Relaxed structures: Ia-3 Y2O3(110) on Pnma GdAlO3(001)

1 cell of Y2O3(110) on 2 of GdAlO3(001), with [1-1-1] along [110]; the film is strained by −0.3% and −1.1% in the plane and +0.6% along its normal. The learned potential PET-MAD placed the film on the substrate, for up to three pairs of terminations. DFT then relaxed up to 6 Å on each side of the interface, with the rest of the substrate held and the rest of the film rigid, and the same atoms of each slab alone.

The interface (28 Al, 28 Gd, 144 O and 40 Y atoms), relaxed in r2SCAN+rVV10:
240
Lattice="5.2782 7.4027 0 -5.2782 7.4027 0 0 0 50.4" pbc="T T F"
O -1.9 7.516 6.819
O 3.378 7.516 6.819
O 1.691 3.63 6.891
O 1.691 11.033 6.891
O 0.135 5.649 7.409
O 0.135 13.052 7.409
Gd -2.823 5.678 7.728
Gd 2.456 5.678 7.728
Al -0.341 7.352 7.849
Al 4.938 7.352 7.849
Gd -2.547 9.388 7.787
Gd 2.731 9.388 7.787
Al 0.186 3.82 7.881
Al 0.186 11.223 7.881
O -0.107 1.842 8.014
O -0.107 9.245 8.014
O -1.507 4.01 8.768
O -1.507 11.412 8.768
O -1.418 6.978 9.204
O 3.861 6.978 9.204
O -4.081 7.168 9.195
O 1.197 7.168 9.195
O 1.074 3.962 9.461
O 1.074 11.365 9.461
O -2.72 9.27 10.016
O 2.558 9.27 10.016
Gd -0.193 5.562 10.41
Gd -0.193 12.965 10.41
Gd 0.225 1.841 10.458
Al -2.634 3.71 10.451
Al 2.645 3.71 10.451
Al -2.637 7.399 10.458
Al 2.641 7.399 10.458
Gd 0.225 9.244 10.458
O -2.559 5.529 10.901
O 2.719 5.529 10.901
O -1.084 3.397 11.498
O -1.084 10.8 11.498
O -1.152 7.765 11.61
O 4.126 7.765 11.61
O -3.791 7.715 11.902
O 1.487 7.715 11.902
O 1.554 3.372 11.979
O 1.554 10.774 11.979
O 0.082 5.552 12.647
O 0.082 12.955 12.647
Al 0 0 13.044
Al 0 3.701 13.044
Al 0 7.403 13.044
Gd -2.424 9.253 12.994
Gd 2.854 9.253 12.994
Al 0 11.104 13.044
Gd -2.854 5.552 13.093
Gd 2.424 5.552 13.093
O -0.082 1.851 13.441
O -0.082 9.253 13.441
O -1.509 4.001 14.162
O -1.509 7.103 14.162
O 3.769 7.103 14.162
O -1.509 11.404 14.162
O 1.13 4.001 14.533
O -4.148 7.103 14.533
O 1.13 7.103 14.533
O 1.13 11.404 14.533
O -2.721 9.253 15.254
O 2.557 9.253 15.254
Gd -0.215 5.552 15.601
Gd -0.215 12.955 15.601
Gd 0.215 1.851 15.701
Al -2.639 3.701 15.651
Al 2.639 3.701 15.651
Al -2.639 7.403 15.651
Al 2.639 7.403 15.651
Gd 0.215 9.253 15.701
O -2.557 5.552 16.048
O 2.721 5.552 16.048
O -1.13 3.401 16.769
O -1.13 7.703 16.769
O 4.148 7.703 16.769
O -1.13 10.804 16.769
O 1.509 3.401 17.14
O -3.769 7.703 17.14
O 1.509 7.703 17.14
O 1.509 10.804 17.14
O 0.082 5.552 17.861
O 0.082 12.955 17.861
Gd -2.424 9.253 18.209
Gd 2.854 9.253 18.209
Al 0 0 18.258
Al 0 3.701 18.258
Gd -2.854 5.552 18.308
Gd 2.424 5.552 18.308
Al 0 7.403 18.258
Al 0 11.104 18.258
O -0.082 1.851 18.655
O -0.082 9.253 18.655
O -1.479 4.049 19.342
O -1.488 7.071 19.437
O 3.747 7.115 19.354
O -1.512 11.433 19.378
O -4.112 7.103 19.735
O 1.135 7.106 19.74
O 1.135 3.924 19.82
O 1.156 11.444 19.785
O 2.492 9.328 20.447
O -2.592 9.27 20.503
Al -2.531 3.701 20.759
Gd 0.081 9.127 20.837
Gd -0.33 13.015 20.775
Gd 0.286 1.812 20.891
Gd -0.125 5.529 20.862
Al -2.606 7.36 20.943
Al 2.608 7.465 20.986
Al -2.603 11.109 20.994
O 2.61 5.544 21.326
O -2.626 5.429 21.47
O 4.218 7.65 21.846
O -1.086 3.42 21.896
O -0.859 10.881 21.86
O -1.082 7.52 22.04
O -3.77 7.753 22.253
O 1.397 8.001 22.282
O 1.628 3.278 22.709
O 0.168 5.415 23.185
Al -5.196 7.382 23.263
O -0.528 13.069 23.293
Al -0.095 3.507 23.368
Al 0.221 7.218 23.385
Al -0.232 11.342 23.406
Gd -2.405 5.52 23.832
O -0.189 1.675 23.894
O 1.39 11.041 23.953
Gd -2.807 8.937 24.168
Gd 2.524 5.289 24.347
O -3.959 6.965 24.583
O 1.662 7.296 24.619
O -1.359 10.734 24.603
O -1.071 7.434 24.659
Gd 2.752 9.279 24.69
O -1.185 3.856 24.794
O 1.192 5.087 26.195
O 3.974 5.675 26.26
O -3.587 9.215 26.264
Y 0.079 11.188 26.326
Y -4.907 7.196 26.52
Y 0.366 7.223 26.459
O 1.259 9.322 26.5
O 4.022 8.777 26.566
Y 0 3.277 26.698
O -3.741 5.247 26.783
Y 2.671 5.157 28.017
O -1.243 7.318 27.982
O -1.098 10.783 28.103
O -1.552 3.694 28.265
Y -2.609 9.096 28.312
Y 2.667 9.105 28.31
O 1.604 7.083 28.369
O 1.292 3.474 28.62
Y -2.62 5.623 28.589
O -4.098 7.445 28.605
O 3.682 5.487 30.029
Y 0.028 7.479 29.959
O 4.13 8.859 30.038
O 1.29 9.411 30.109
Y -0.3 3.54 30.205
Y -0.323 10.955 30.22
O 1.293 12.481 30.316
O -1.117 5.627 30.387
O -1.579 9.006 30.358
Y 0.024 14.416 30.465
O 1.301 3.618 31.765
O 1.167 7.083 31.849
Y 2.656 8.866 31.837
O -3.656 7.402 32.009
Y -2.609 5.397 32.087
Y 2.668 5.397 32.088
O -1.563 3.39 32.164
Y -2.598 9.331 32.336
O -1.109 11.112 32.327
O 4.037 7.175 32.41
Y 0.03 3.777 33.72
O 1.642 9.185 33.816
O 1.192 12.566 33.805
O -1.238 5.71 33.878
Y -4.915 7.246 33.97
Y 0.377 7.244 33.972
O 1.197 1.928 34.135
O 1.644 5.305 34.126
O -1.239 8.777 34.061
Y 0.027 10.715 34.22
O 4.039 7.32 35.532
O -1.106 3.384 35.615
Y -2.601 5.163 35.602
O -1.559 11.106 35.775
O -3.657 7.091 35.932
Y -2.609 9.1 35.853
Y 2.668 9.099 35.853
Y 2.66 5.632 36.103
O 1.167 7.411 36.092
O 1.299 10.877 36.175
Y 0.032 0.08 37.486
O 1.298 2.017 37.645
O -1.587 5.487 37.581
O -1.136 8.865 37.572
Y -0.321 3.55 37.736
Y -0.304 10.951 37.736
O 1.296 5.083 37.827
O 3.698 9.012 37.89
O -1.133 13.034 37.902
Y 0.029 7.015 37.987
O 1.305 11.005 39.282
O -4.117 7.088 39.377
Y -2.629 8.864 39.373
Y -2.606 5.403 39.599
Y 2.652 5.395 39.611
O 1.619 7.405 39.551
O -1.575 10.791 39.68
Y 2.677 9.343 39.835
O -1.104 3.715 39.878
O -1.228 7.178 39.954
O -3.689 9.197 41.333
Y -0.021 11.177 41.259
O 1.19 5.159 41.37
O 4.03 5.706 41.364
Y -4.94 7.251 41.514
O -3.645 5.316 41.61
Y 0.368 7.232 41.595
O 4.006 8.819 41.634
O 1.199 9.332 41.67
Y -0.032 3.363 41.912
O -1.3 7.269 43.013
Y 2.638 5.09 43.077
O -1.169 10.749 43.052
Y 2.621 9.102 43.23
Y -2.669 9.125 43.262
O -1.766 3.705 43.383
O 1.906 7.108 43.425
Y -2.644 5.726 43.452
O 1.348 3.448 43.63
O -4.099 7.344 43.568

The strained slab of Ia-3 Y2O3(110) alone (60 O and 40 Y atoms), relaxed in r2SCAN+rVV10:
100
Lattice="5.2782 7.4027 0 -5.2782 7.4027 0 0 0 30.72" pbc="T T F"
O 0.967 5.187 6.718
O -3.593 9.084 6.723
Y 0.129 11.248 6.762
O -1.136 13.028 6.792
O 1.073 9.275 6.917
Y -4.868 7.248 6.966
Y 0.391 7.219 6.981
O -3.652 5.271 7.061
O 4.184 8.758 7.119
Y 0.132 3.215 7.157
Y 2.686 5.165 8.348
O -1.219 7.29 8.357
O -1.07 10.778 8.485
O -1.527 3.698 8.644
Y 2.68 9.134 8.607
Y -2.58 9.076 8.685
O 1.615 7.099 8.752
O 1.322 3.428 9.012
Y -2.592 5.595 8.975
O -4.068 7.394 9.003
O 3.665 5.476 10.405
Y 0.046 7.484 10.372
O 4.127 8.853 10.42
O 1.293 9.406 10.498
Y -0.304 3.518 10.595
Y -0.321 10.944 10.608
O 1.298 12.463 10.685
O -1.116 5.622 10.766
O -1.565 8.983 10.752
Y 0.009 14.405 10.841
O 1.3 3.608 12.146
O 1.166 7.074 12.231
Y 2.655 8.856 12.219
O -3.657 7.393 12.391
O -1.564 3.381 12.546
Y -2.61 5.387 12.468
Y 2.667 5.388 12.47
Y -2.599 9.322 12.718
O -1.11 11.102 12.709
O 4.036 7.165 12.792
Y 0.029 3.768 14.101
O 1.64 9.176 14.198
O 1.191 12.556 14.186
O -1.239 5.701 14.26
Y -4.916 7.237 14.352
Y 0.376 7.234 14.353
O -1.24 8.767 14.443
O 1.196 1.919 14.517
O 1.643 5.295 14.508
Y 0.026 10.706 14.602
O 4.038 7.31 15.913
O -1.107 3.374 15.996
Y -2.602 5.154 15.983
Y -2.61 9.09 16.235
Y 2.667 9.089 16.235
O -1.56 11.097 16.157
O -3.658 7.082 16.314
Y 2.659 5.622 16.485
O 1.165 7.402 16.474
O 1.298 10.868 16.556
Y 0.031 0.071 17.867
O 1.297 2.007 18.026
O -1.588 5.478 17.962
O -1.138 8.856 17.953
Y -0.322 3.54 18.117
Y -0.305 10.942 18.118
O 1.295 5.073 18.208
O 3.697 9.002 18.271
O -1.135 13.025 18.283
Y 0.027 7.005 18.369
O 1.304 10.996 19.663
O -4.118 7.079 19.759
Y -2.631 8.854 19.754
O 1.618 7.396 19.932
Y -2.608 5.394 19.981
Y 2.65 5.385 19.992
O -1.576 10.782 20.062
Y 2.676 9.334 20.217
O -1.106 3.706 20.259
O -1.229 7.168 20.336
Y -0.022 11.168 21.64
O 4.029 5.696 21.746
O -3.69 9.188 21.714
O 1.189 5.149 21.751
Y -4.941 7.242 21.896
O -3.646 5.306 21.991
Y 0.367 7.223 21.977
O 4.005 8.81 22.016
O 1.198 9.322 22.052
Y -0.033 3.353 22.294
O -1.301 7.26 23.395
O -1.17 10.74 23.433
Y 2.636 5.081 23.458
Y -2.67 9.116 23.643
Y 2.62 9.092 23.612
O -1.767 3.695 23.764
Y -2.646 5.717 23.834
O 1.905 7.099 23.807
O -4.1 7.335 23.949
O 1.347 3.438 24.011

The interface (28 Al, 28 Gd, 144 O and 40 Y atoms), relaxed in r2SCAN+rVV10:
240
Lattice="5.2782 7.4027 0 -5.2782 7.4027 0 0 0 50.4" pbc="T T F"
O 1.694 3.576 6.93
O -3.583 7.53 6.931
O 1.695 7.53 6.931
O 1.694 10.979 6.93
O -0.003 5.552 7.474
O -0.003 12.955 7.474
Gd -2.867 5.554 7.731
Gd 2.411 5.554 7.731
Gd -2.555 9.257 7.765
Gd 2.723 9.257 7.765
Al 0.14 3.751 7.901
Al -5.138 7.353 7.901
Al 0.14 7.353 7.901
Al 0.14 11.154 7.901
O -0.217 1.851 7.977
O -0.217 9.254 7.977
O -1.523 3.978 8.861
O -1.522 7.124 8.863
O 3.756 7.124 8.863
O -1.524 11.38 8.861
O 1.065 3.982 9.448
O -4.212 7.119 9.447
O 1.066 7.119 9.447
O 1.065 11.385 9.448
O -2.788 9.253 9.979
O 2.49 9.253 9.979
Gd -0.284 5.552 10.34
Gd -0.284 12.954 10.34
Al -2.638 7.405 10.407
Al 2.64 7.405 10.407
Al -2.638 11.101 10.408
Al 2.64 11.101 10.408
Gd 0.226 1.851 10.476
Gd 0.226 9.253 10.476
O -2.512 5.551 10.832
O 2.766 5.551 10.832
O -1.116 3.369 11.497
O -1.116 7.734 11.497
O 4.162 7.734 11.497
O -1.116 10.772 11.497
O 1.548 3.381 11.941
O -3.73 7.723 11.941
O 1.548 7.723 11.941
O 1.548 10.784 11.941
O 0.082 5.552 12.605
O 0.082 12.955 12.605
Al 0 0 13.002
Al 0 3.701 13.002
Al 0 7.403 13.002
Gd -2.424 9.253 12.953
Gd 2.854 9.253 12.953
Al 0 11.104 13.002
Gd -2.854 5.552 13.052
Gd 2.424 5.552 13.052
O -0.082 1.851 13.399
O -0.082 9.253 13.399
O -1.509 4.001 14.12
O -1.509 7.103 14.12
O 3.769 7.103 14.12
O -1.509 11.404 14.12
O 1.13 4.001 14.491
O -4.148 7.103 14.491
O 1.13 7.103 14.491
O 1.13 11.404 14.491
O -2.721 9.253 15.213
O 2.557 9.253 15.213
Al -2.639 3.701 15.609
Al 2.639 3.701 15.609
Gd -0.215 5.552 15.56
Al -2.639 7.403 15.609
Al 2.639 7.403 15.609
Gd -0.215 12.955 15.56
Gd 0.215 1.851 15.659
Gd 0.215 9.253 15.659
O -2.557 5.552 16.006
O 2.721 5.552 16.006
O -1.13 3.401 16.727
O -1.13 7.703 16.727
O 4.148 7.703 16.727
O -1.13 10.804 16.727
O 1.509 3.401 17.099
O -3.769 7.703 17.099
O 1.509 7.703 17.099
O 1.509 10.804 17.099
O 0.082 5.552 17.82
O 0.082 12.955 17.82
Al 0 0 18.217
Al 0 3.701 18.217
Al 0 7.403 18.217
Gd -2.424 9.253 18.167
Gd 2.854 9.253 18.167
Al 0 11.104 18.217
Gd -2.854 5.552 18.266
Gd 2.424 5.552 18.266
O -0.082 1.851 18.613
O -0.082 9.253 18.613
O -1.527 4.014 19.308
O -1.53 7.097 19.302
O 3.757 7.111 19.302
O -1.524 11.39 19.297
O 1.129 3.981 19.723
O -4.147 7.107 19.734
O 1.133 7.13 19.724
O 1.136 11.394 19.738
O 2.558 9.268 20.446
O -2.763 9.239 20.451
Gd 0.23 1.833 20.845
Gd -0.242 5.559 20.757
Al 2.648 7.435 20.828
Gd 0.279 9.275 20.839
Al -2.632 11.064 20.817
Gd -0.199 12.951 20.77
Al -2.624 3.719 20.89
Al -2.626 7.396 20.877
O 2.718 5.543 21.161
O -2.531 5.563 21.279
O -1.033 3.47 21.785
O 4.21 7.591 21.8
O -1.019 7.669 21.767
O -1.056 10.885 21.788
O 1.532 3.442 22.434
O 1.569 7.674 22.44
O -3.764 7.621 22.464
O 1.557 10.876 22.474
O 0.21 5.567 23.219
Al -0.139 3.651 23.288
Gd 2.503 5.541 23.332
Al 5.096 7.432 23.313
Al -0.112 7.507 23.277
Al -0.157 11.033 23.305
O 0.109 12.94 23.258
Gd -2.823 5.559 23.712
O 0.038 1.815 23.842
Gd -2.827 9.22 23.897
O 0.152 9.294 23.896
Gd 2.587 9.281 23.996
O -1.562 7.333 24.317
O -1.532 3.837 24.396
O 3.614 7.223 24.407
O -1.69 11.212 24.351
O -2.893 5.611 26.054
O -2.944 9.168 26.126
O 2.832 9.314 26.257
Y -1.39 7.333 26.541
Y -1.325 10.803 26.494
Y 3.837 7.323 26.636
Y -1.478 3.949 26.673
O -0.013 5.656 26.764
O -0.503 12.767 26.751
O -0.17 9.111 27.025
Y -4.082 5.738 28.055
O 2.357 7.119 28.19
O -0.073 0.302 28.278
Y -3.742 9.229 28.323
Y 1.536 9.206 28.317
O -2.523 11.142 28.262
O -0.1 3.325 28.428
O 2.37 11.289 28.443
O -2.499 7.292 28.489
Y 1.141 5.267 28.586
O -0.059 9.299 29.936
Y 3.845 7.116 30.018
O 0.067 12.75 29.998
Y -1.448 3.654 30.223
O -0.418 5.667 30.155
O 2.789 9.055 30.306
Y -1.45 11.065 30.267
Y -1.457 7.609 30.477
O -2.958 9.371 30.465
O 2.462 5.452 30.568
Y 1.197 9.449 31.866
O 0.029 3.428 31.951
O -2.815 3.982 32.024
O 4.856 7.453 31.961
Y 0.861 5.514 32.116
Y 0.845 12.918 32.115
O -2.817 7.048 32.206
O 0.032 7.597 32.281
O -0.415 10.977 32.27
Y -4.084 8.98 32.367
Y -1.457 3.429 33.749
O 2.466 5.584 33.676
O 2.332 9.049 33.761
O -2.491 9.368 33.921
Y -1.444 7.362 33.998
Y 3.833 7.363 34
O -0.398 5.356 34.076
Y -1.433 11.297 34.248
O 0.056 13.078 34.239
O -0.076 1.738 34.322
Y 1.195 5.743 35.631
O -2.471 3.748 35.728
O -2.921 7.129 35.716
O -0.073 7.676 35.79
Y -3.75 9.212 35.882
Y 1.543 9.209 35.883
O 2.362 3.894 36.047
O 2.81 7.27 36.038
O -0.074 10.742 35.973
Y 1.193 12.681 36.132
O -0.074 1.883 37.443
O 0.059 5.349 37.526
Y -1.435 7.129 37.513
O -0.393 13.072 37.687
Y -1.445 3.662 37.765
O -2.492 9.057 37.844
Y -1.444 11.066 37.765
Y 3.825 7.597 38.015
O 2.332 9.377 38.004
O -2.814 5.44 38.086
Y 1.176 2.044 39.396
O 2.465 3.99 39.544
O -0.398 7.469 39.479
O 0.052 10.831 39.466
Y 0.846 5.512 39.626
Y 0.867 12.933 39.645
O 2.463 7.046 39.736
O 0.017 0.193 39.812
O -0.444 3.576 39.829
Y 1.212 8.971 39.864
O -2.79 5.617 41.227
O -2.906 9.061 41.236
Y -1.429 10.861 41.263
O 2.783 9.353 41.482
Y 3.848 7.32 41.632
Y -1.417 7.377 41.556
O -0.359 12.754 41.594
O 0.102 5.678 41.755
Y -1.422 3.88 41.893
O -0.057 9.165 41.877
O 0.071 0.291 43.12
Y -3.976 5.832 43.091
O -2.478 11.181 43.172
O 2.247 7.176 43.325
Y -3.704 9.207 43.274
Y 1.554 9.231 43.259
O 0.028 3.429 43.454
Y 1.299 5.202 43.486
O -2.428 7.37 43.511
O 2.137 11.26 43.526

The strained slab of Ia-3 Y2O3(110) alone (60 O and 40 Y atoms), relaxed in r2SCAN+rVV10:
100
Lattice="5.2782 7.4027 0 -5.2782 7.4027 0 0 0 30.72" pbc="T T F"
O -2.76 5.63 6.707
O -2.919 9.123 6.772
O 3.087 9.366 6.924
Y -1.473 10.751 6.896
O -0.599 12.767 6.971
Y -1.494 7.35 7.083
Y 3.794 7.372 7.114
Y -1.472 3.984 7.272
O 0 5.722 7.29
O -0.133 9.208 7.339
Y 1.139 13.116 8.432
O -0.101 0.252 8.709
O 2.369 7.139 8.667
O -2.476 11.147 8.731
Y -3.766 9.223 8.829
Y 1.543 9.239 8.752
O -0.076 3.365 8.975
O -2.519 7.279 9.009
O 2.358 11.316 8.97
Y 1.152 5.288 9.086
O -0.059 9.294 10.387
Y 3.845 7.124 10.502
O 0.061 12.756 10.462
Y -1.456 3.672 10.731
O -0.407 5.683 10.655
Y -1.435 11.069 10.744
O 2.788 9.066 10.783
Y -1.458 7.612 10.971
O -2.949 9.384 10.964
O 2.47 5.463 11.052
O 0.031 3.434 12.438
O 4.859 7.459 12.447
Y 1.199 9.455 12.352
O -2.812 3.989 12.511
Y 0.863 5.52 12.602
Y 0.847 12.924 12.602
O -2.814 7.054 12.693
O 0.034 7.603 12.768
O -0.413 10.983 12.756
Y -4.082 8.987 12.853
Y -1.455 3.435 14.235
O 2.468 5.59 14.163
O 2.334 9.055 14.247
O -2.488 9.374 14.407
Y -1.442 7.368 14.485
Y 3.835 7.369 14.486
O -0.396 5.362 14.562
Y -1.43 11.303 14.734
O 0.059 13.084 14.725
O -0.074 1.744 14.808
Y 1.197 5.749 16.118
O -2.469 3.754 16.214
O -2.919 7.135 16.203
O -0.071 7.682 16.276
Y -3.748 9.218 16.368
Y 1.545 9.216 16.37
O 2.365 3.9 16.533
O 2.812 7.276 16.524
O -0.071 10.748 16.459
Y 1.195 12.687 16.618
O -0.072 1.889 17.93
O 0.061 5.356 18.013
Y -1.433 7.135 18
O -0.391 13.078 18.173
Y -1.443 3.668 18.252
O -2.489 9.063 18.33
Y -1.441 11.072 18.251
Y 3.827 7.604 18.502
O 2.334 9.383 18.491
O -2.812 5.446 18.573
Y 1.178 2.05 19.883
O 2.467 3.996 20.031
O -0.396 7.475 19.965
O 0.054 10.837 19.952
Y 0.849 5.518 20.112
Y 0.869 12.939 20.132
O 2.466 7.052 20.223
O 0.019 0.199 20.299
O -0.442 3.582 20.315
Y 1.214 8.977 20.351
O -2.787 5.623 21.714
O -2.904 9.067 21.722
Y -1.427 10.867 21.75
Y -1.415 7.383 22.042
O 2.785 9.359 21.968
Y 3.85 7.326 22.119
O -0.357 12.76 22.081
O 0.104 5.684 22.241
Y -1.42 3.886 22.38
O -0.054 9.171 22.363
O 0.073 0.297 23.607
Y -3.974 5.838 23.578
Y 1.556 9.237 23.746
O -2.476 11.188 23.659
O 2.249 7.183 23.811
Y -3.702 9.213 23.76
O 0.03 3.435 23.94
Y 1.302 5.208 23.972
O -2.425 7.376 23.998
O 2.14 11.266 24.013

The interface (28 Al, 28 Gd, 144 O and 40 Y atoms), relaxed in r2SCAN+rVV10:
240
Lattice="5.2782 7.4027 0 -5.2782 7.4027 0 0 0 50.4" pbc="T T F"
O 1.694 3.576 6.897
O -3.583 7.53 6.898
O 1.695 7.53 6.898
O 1.694 10.979 6.897
O -0.003 5.552 7.441
O -0.003 12.955 7.441
Gd -2.867 5.554 7.698
Gd 2.411 5.554 7.698
Gd -2.555 9.257 7.732
Gd 2.723 9.257 7.732
O -0.217 1.851 7.944
Al 0.14 3.751 7.867
Al -5.138 7.353 7.868
Al 0.14 7.353 7.868
O -0.217 9.254 7.944
Al 0.14 11.154 7.867
O -1.523 3.978 8.827
O -1.522 7.124 8.829
O 3.756 7.124 8.829
O -1.524 11.38 8.827
O 1.065 3.982 9.415
O -4.212 7.119 9.414
O 1.066 7.119 9.414
O 1.065 11.385 9.415
O -2.788 9.253 9.946
O 2.49 9.253 9.946
Gd -0.284 5.552 10.307
Gd -0.284 12.954 10.307
Gd 0.226 1.851 10.443
Al -2.638 7.405 10.374
Al 2.64 7.405 10.374
Gd 0.226 9.253 10.443
Al -2.638 11.101 10.375
Al 2.64 11.101 10.375
O -2.512 5.551 10.799
O 2.766 5.551 10.799
O -1.116 3.369 11.464
O -1.116 7.734 11.464
O 4.162 7.734 11.464
O -1.116 10.772 11.464
O 1.548 3.381 11.908
O -3.73 7.723 11.907
O 1.548 7.723 11.907
O 1.548 10.784 11.908
O 0.082 5.552 12.572
O 0.082 12.955 12.572
Gd -2.424 9.253 12.919
Gd 2.854 9.253 12.919
Al 0 0 12.969
Al 0 3.701 12.969
Gd -2.854 5.552 13.019
Gd 2.424 5.552 13.019
Al 0 7.403 12.969
Al 0 11.104 12.969
O -0.082 1.851 13.366
O -0.082 9.253 13.366
O -1.509 4.001 14.087
O -1.509 7.103 14.087
O 3.769 7.103 14.087
O -1.509 11.404 14.087
O 1.13 4.001 14.458
O -4.148 7.103 14.458
O 1.13 7.103 14.458
O 1.13 11.404 14.458
O -2.721 9.253 15.179
O 2.557 9.253 15.179
Gd -0.215 5.552 15.526
Gd -0.215 12.955 15.526
Gd 0.215 1.851 15.626
Al -2.639 3.701 15.576
Al 2.639 3.701 15.576
Al -2.639 7.403 15.576
Al 2.639 7.403 15.576
Gd 0.215 9.253 15.626
O -2.557 5.552 15.973
O 2.721 5.552 15.973
O -1.13 3.401 16.694
O -1.13 7.703 16.694
O 4.148 7.703 16.694
O -1.13 10.804 16.694
O 1.509 3.401 17.065
O -3.769 7.703 17.065
O 1.509 7.703 17.065
O 1.509 10.804 17.065
O 0.082 5.552 17.786
O 0.082 12.955 17.786
Gd -2.424 9.253 18.134
Gd 2.854 9.253 18.134
Al 0 0 18.183
Al 0 3.701 18.183
Gd -2.854 5.552 18.233
Gd 2.424 5.552 18.233
Al 0 7.403 18.183
Al 0 11.104 18.183
O -0.082 1.851 18.58
O -0.082 9.253 18.58
O -1.524 4.006 19.265
O -1.523 7.105 19.268
O 3.752 7.093 19.274
O -1.526 11.409 19.273
O 1.137 3.992 19.701
O -4.143 7.117 19.694
O 1.14 7.111 19.694
O 1.136 11.393 19.694
O -2.746 9.256 20.424
O 2.544 9.255 20.418
Gd -0.201 5.562 20.746
Gd -0.235 12.952 20.733
Gd 0.248 1.855 20.799
Al -2.621 3.697 20.801
Al -2.62 7.42 20.803
Al 2.647 7.391 20.845
Gd 0.268 9.236 20.813
Al -2.622 11.104 20.832
O 2.748 5.54 21.247
O -2.547 5.561 21.195
O -1.035 3.492 21.734
O -1.036 7.618 21.749
O 4.237 7.642 21.737
O -1.032 10.859 21.748
O 1.55 3.465 22.432
O -3.763 7.635 22.41
O 1.561 7.634 22.401
O 1.553 10.897 22.41
Al -0.147 3.667 23.245
O 0.195 5.557 23.237
O 0.105 12.957 23.24
Al -0.142 7.458 23.278
Al 5.104 7.488 23.251
Al -0.135 10.983 23.257
Gd -2.869 5.584 23.424
Gd 2.527 5.486 23.634
O 0.048 1.873 23.787
O 0.185 9.223 23.769
Gd 2.529 9.275 23.846
Gd -2.826 9.252 23.866
O -1.626 3.871 24.278
O -1.674 7.305 24.283
O 3.659 7.319 24.326
O -1.537 11.103 24.363
O 2.64 5.396 26.142
O -3.09 9.28 26.096
O 2.61 9.354 26.199
Y -1.637 3.998 26.427
O -3.178 5.505 26.398
Y 3.51 7.347 26.53
Y -1.728 7.358 26.512
O -0.325 5.737 26.578
Y -1.445 10.842 26.617
O -0.359 8.949 26.799
O 5.122 7.46 27.928
Y 1.196 5.296 27.98
O -0.321 3.425 28.085
Y 1.223 1.826 28.226
Y 1.165 9.24 28.21
O 0.191 11.272 28.174
O 2.267 7.246 28.36
Y -4.073 5.781 28.5
O -2.673 10.985 28.518
O -2.627 7.548 28.574
Y 3.864 7.632 29.931
O 0.212 5.602 29.997
O -0.239 9 29.985
O 2.602 9.548 30.06
Y -1.077 11.072 30.132
Y -1.061 3.667 30.184
O -2.683 5.199 30.21
O 0.215 1.72 30.303
O -0.256 13.165 30.305
Y -1.406 7.138 30.392
O 2.601 3.744 31.702
O 2.735 7.209 31.786
Y 1.247 8.992 31.774
O -2.998 7.528 31.946
Y 1.234 5.523 32.025
Y 1.234 12.925 32.024
O 0.187 10.919 32.102
Y 1.222 2.054 32.273
O -0.267 3.835 32.264
O -0.135 7.3 32.347
O -2.568 5.289 33.742
Y -1.406 11.306 33.657
O 2.261 9.311 33.753
O -0.138 13.239 33.816
Y -1.739 7.372 33.907
Y 3.525 7.37 33.909
O -0.137 1.5 33.998
O 2.258 5.431 34.064
O -2.573 9.457 34.072
Y -1.403 3.438 34.157
O -0.136 7.446 35.469
Y 1.225 12.692 35.539
O -0.27 10.912 35.552
O 0.183 3.83 35.712
Y 1.233 1.823 35.79
Y 1.235 9.225 35.791
O -2.997 7.217 35.869
Y 1.243 5.758 36.041
O 2.736 7.537 36.03
O 2.603 11.003 36.112
Y -1.408 7.609 37.423
O -0.239 1.589 37.509
O 0.211 13.016 37.518
O -2.674 9.545 37.582
Y -1.072 3.674 37.673
Y -1.055 11.078 37.673
O 2.606 5.209 37.764
O -0.243 5.757 37.839
O 0.205 9.137 37.827
Y 3.874 7.141 37.924
O 2.597 11.131 39.219
O -2.537 7.214 39.315
Y -4.025 8.989 39.31
Y 1.251 5.521 39.548
O 2.283 7.531 39.488
Y 1.231 12.932 39.537
O 0.199 3.514 39.617
Y 1.225 9.469 39.773
O -0.271 11.244 39.815
O 5.13 7.304 39.891
Y -1.355 3.9 41.196
O 2.712 5.285 41.307
O -0.128 5.831 41.302
O -2.965 9.323 41.27
O -3.009 5.441 41.547
Y -1.714 7.377 41.452
Y 3.534 7.358 41.532
O -0.104 8.945 41.571
O 2.703 9.457 41.607
Y -1.344 10.891 41.849
O -0.207 3.472 42.989
Y 1.265 5.216 43.014
O 5.202 7.395 42.95
Y 1.293 1.848 43.199
Y 1.281 9.228 43.168
O 0.39 11.233 43.32
Y -4.01 5.852 43.389
O 1.997 7.234 43.362
O -2.555 7.47 43.505
O -2.724 10.977 43.567
